Relaxed structures: In0.125Ga0.875As0.6875P0.3125/Al0.25Ga0.75As0.625P0.375 on GaAs(001)

Each layer is strained to the substrate's lattice, and an alloy is one quasirandom cell.

A superlattice of the two layers (Al7As33Ga38In3P15), relaxed in r2SCAN:
96
Lattice="7.9917 0 0 0 7.9917 0 0 0 33.394" pbc="T T T"
Ga 4 0.018 0.722
In 7.981 0.005 0.683
Ga 4.006 3.983 0.744
Ga 7.982 3.994 0.715
As 1.986 3.99 2.136
As 2.073 0.007 2.189
As 5.915 0.015 2.229
As 6.005 3.984 2.169
Ga 1.964 2.001 3.571
Ga 6.023 2.011 3.633
Ga 2.007 5.99 3.555
Ga 5.982 5.984 3.587
P 0.03 1.99 4.947
As 3.961 2.004 4.974
As 0.011 6.005 4.971
As 3.981 5.994 4.991
Ga 0.063 3.939 6.312
Ga 3.972 0.014 6.397
Ga 0.02 0.06 6.351
Ga 3.927 3.991 6.362
As 5.993 3.91 7.633
P 6.004 0.089 7.652
P 1.994 3.994 7.721
P 1.983 7.987 7.738
Ga 2.006 2.002 9.042
Ga 5.976 1.966 9.07
Ga 1.969 5.979 9.076
In 6.02 6.023 9.117
As 0.005 2.069 10.425
As 3.982 1.982 10.505
P 0.111 5.905 10.51
As 3.89 6.005 10.602
Ga 0.031 4.013 11.896
In 0.031 7.965 11.938
Ga 3.962 0.027 11.992
Ga 3.976 3.965 11.952
As 6.016 3.992 13.317
As 5.919 0.002 13.438
As 1.984 3.968 13.38
As 2.072 0.021 13.503
Ga 6.035 2.033 14.802
Ga 2.016 5.961 14.806
Ga 5.977 5.956 14.777
Ga 1.959 2.025 14.871
As 4.016 2.028 16.207
P 7.974 2.013 16.191
As 4.007 5.963 16.22
As 7.983 5.98 16.18
Ga 7.952 0.044 17.534
Al 4.045 0.007 17.578
Ga 4.004 3.988 17.645
Ga 7.987 3.953 17.576
As 1.991 0.013 18.922
P 6.008 0.012 18.917
P 1.984 3.984 18.921
P 6.014 3.986 18.932
Al 6 2.001 20.248
Al 6.009 5.993 20.217
Ga 1.993 2.053 20.301
Ga 1.982 5.939 20.271
As 4.014 5.982 21.638
As 4.014 2.013 21.682
As 7.975 2.015 21.691
As 7.974 5.981 21.665
Ga 4.046 4.014 23.097
Ga 7.943 4.01 23.108
Ga 0.002 7.983 23.065
Al 3.995 7.978 23.051
As 1.999 4.016 24.466
P 5.994 4.017 24.465
As 2 7.972 24.465
As 5.993 7.975 24.462
Ga 1.996 1.999 25.837
Ga 5.997 2.051 25.791
Ga 5.998 5.945 25.863
Ga 1.994 5.993 25.911
As 4.011 2.003 27.206
As 7.978 2.011 27.221
P 4.011 5.988 27.2
P 7.977 5.981 27.217
Ga 0 4.047 28.6
Ga 3.995 4.045 28.558
Al 4.05 7.942 28.552
Ga 7.94 7.941 28.566
P 2.023 4.018 29.893
P 5.967 4.015 29.89
As 2.005 7.975 29.915
P 5.986 7.974 29.932
Al 5.973 2.022 31.2
Ga 2.018 2.061 31.245
Al 5.97 5.972 31.238
Ga 2.027 5.936 31.289
As 7.977 2.105 32.58
As 7.977 5.889 32.603
As 4.01 2.011 32.679
As 4.015 5.987 32.722
